Relaxed crystal structures

Pd2OCl2 (I41/amd), relaxed in r2SCAN:
{"group": "I4_1/amd", "origin": 2, "cell": {"a": 6.368, "c": 9.879}, "sites": [["Pd", "8c", 0, 0, 0], ["O", "4a", 0, 0.75, 0.125], ["Cl", "8e", 0, 0.25, 0.1735]]}

WOCl3 (P-421m), relaxed in r2SCAN:
{"group": "P-42_1m", "cell": {"a": 11.115, "c": 3.809}, "sites": [["W", "4e", 0.0948, 0.5948, 0.2964], ["O", "4e", 0.0877, 0.5877, 0.7604], ["Cl", "4e", 0.3786, 0.8786, 0.7505], ["Cl", "8f", 0.3013, 0.5987, 0.2484]]}

WOCl3 (P42/mnm), relaxed in r2SCAN:
{"group": "P4_2/mnm", "cell": {"a": 11.19, "c": 3.749}, "sites": [["W", "4f", 0.0945, 0.0945, 0], ["O", "4g", 0.5864, 0.4136, 0], ["Cl", "4g", 0.1213, 0.8787, 0], ["Cl", "8i", 0.3002, 0.0987, 0]]}

Rb4OCl2 (I4/mmm), relaxed in r2SCAN:
{"group": "I4/mmm", "cell": {"a": 5.379, "c": 16.628}, "sites": [["Rb", "4c", 0, 0.5, 0], ["Rb", "4e", 0, 0, 0.1595], ["O", "2a", 0, 0, 0], ["Cl", "4e", 0, 0, 0.3603]]}

ReOCl3 (P42/mnm), relaxed in r2SCAN:
{"group": "P4_2/mnm", "cell": {"a": 10.935, "c": 3.71}, "sites": [["Re", "4f", 0.0927, 0.0927, 0], ["O", "4g", 0.4099, 0.5901, 0], ["Cl", "4g", 0.1236, 0.8764, 0], ["Cl", "8i", 0.0993, 0.3038, 0]]}
